Relaxed surfaces of ZrRhAs (F-43m)

Miller indices refer to the conventional cell with roughly a = 6.1 Å. A slab's termination, or an adsorbate's site, needn't be the most stable one. Unless it was free, the lattice is the bulk crystal's, which may come from another functional.

A (100) slab (10 As, 10 Rh and 10 Zr atoms), relaxed in r2SCAN+rVV10:
30
Lattice="6.0549 0 0 0 6.0549 0 0 0 30.1373" pbc="T T F"
Rh 1.514 4.541 7.835
As 3.088 0.061 8.968
Zr 5.997 0.058 9.036
Zr 3.085 2.97 9.036
As 5.994 2.966 8.968
Rh 1.514 1.514 10.556
Rh 4.541 4.541 10.556
Zr 3.028 0 12.034
As 6.05 0.005 12.042
Zr 0 3.027 12.034
As 3.032 3.023 12.042
Rh 4.541 1.514 13.553
Rh 1.514 4.541 13.55
Zr 0.002 0 15.069
As 3.028 0 15.069
As 0 3.027 15.069
Zr 3.025 3.027 15.069
Rh 1.514 1.514 16.587
Rh 4.541 4.541 16.585
Zr 3.028 0 18.103
Zr 0 3.028 18.103
As 3.032 3.032 18.096
As 6.05 6.05 18.096
Rh 4.541 1.514 19.582
Rh 1.514 4.541 19.582
Zr 3.085 3.085 21.102
Zr 5.997 5.997 21.102
As 5.994 3.088 21.17
As 3.088 5.994 21.17
Rh 1.514 1.514 22.302

A (110) slab (7 As, 7 Rh and 7 Zr atoms), relaxed in r2SCAN+rVV10:
21
Lattice="4.2815 0 0 0 6.0549 0 0 0 27.8444" pbc="T T F"
As 0 3.082 7.462
Rh 2.141 1.437 7.617
Zr 0 5.992 7.556
Zr 2.141 3.012 9.591
As 2.141 6.034 9.642
Rh 0 4.598 9.671
Zr 0 0.027 11.796
Rh 2.141 1.524 11.777
As 0 3.04 11.78
As 2.141 0.009 13.922
Zr 2.141 3.035 13.922
Rh 0 4.554 13.922
Zr 0 0.027 16.049
Rh 2.141 1.524 16.068
As 0 3.04 16.064
Rh 0 4.598 18.174
As 2.141 6.034 18.202
Zr 2.141 3.012 18.254
Rh 2.141 1.437 20.228
Zr 0 5.992 20.288
As 0 3.082 20.383

A (111) slab (4 As, 4 Rh and 4 Zr atoms), relaxed in r2SCAN+rVV10 with the first 6 atoms held:
12
Lattice="4.2815 0 0 -2.1407 3.7079 0 0 0 27.2353" pbc="T T F"
As 2.141 1.236 10.996
Rh 0 0 11.87
Zr 0 2.472 12.744
As 0 0 14.492
Rh 0 2.472 15.366
Zr 2.141 1.236 16.24
As 0 2.472 7.786
Rh 2.141 1.236 8.4
Zr 0 0 9.24
As 0 2.472 18.005
Rh 2.141 1.236 18.868
Zr 0 0 19.688

A (100) slab (14 As, 14 Rh and 14 Zr atoms), relaxed in r2SCAN+rVV10 with the first 16 atoms held:
42
Lattice="6.0549 0 0 0 6.0549 0 0 0 36.1922" pbc="T T F"
Zr 0 0 15.069
As 3.027 0 15.069
As 0 3.027 15.069
Zr 3.027 3.027 15.069
Rh 1.514 1.514 16.582
Rh 4.541 4.541 16.582
As 0 0 18.096
Zr 3.027 0 18.096
Zr 0 3.027 18.096
As 3.027 3.027 18.096
Rh 4.541 1.514 19.61
Rh 1.514 4.541 19.61
Zr 0 0 21.124
As 3.027 0 21.124
As 0 3.027 21.124
Zr 3.027 3.027 21.124
Rh 1.514 4.541 7.835
As 3.088 0.061 8.968
Zr 5.997 0.058 9.036
Zr 3.085 2.97 9.036
As 5.994 2.966 8.968
Rh 1.514 1.514 10.556
Rh 4.541 4.541 10.556
Zr 3.028 0 12.034
As 6.05 0.005 12.042
Zr 0 3.027 12.034
As 3.032 3.023 12.042
Rh 4.541 1.514 13.553
Rh 1.514 4.541 13.55
Rh 1.514 1.514 22.642
Rh 4.541 4.541 22.64
Zr 3.028 0 24.158
Zr 0 3.028 24.158
As 3.032 3.032 24.151
As 6.05 6.05 24.151
Rh 4.541 1.514 25.637
Rh 1.514 4.541 25.637
Zr 3.085 3.085 27.157
As 5.994 3.088 27.224
As 3.088 5.994 27.224
Zr 5.997 5.997 27.157
Rh 1.514 1.514 28.357
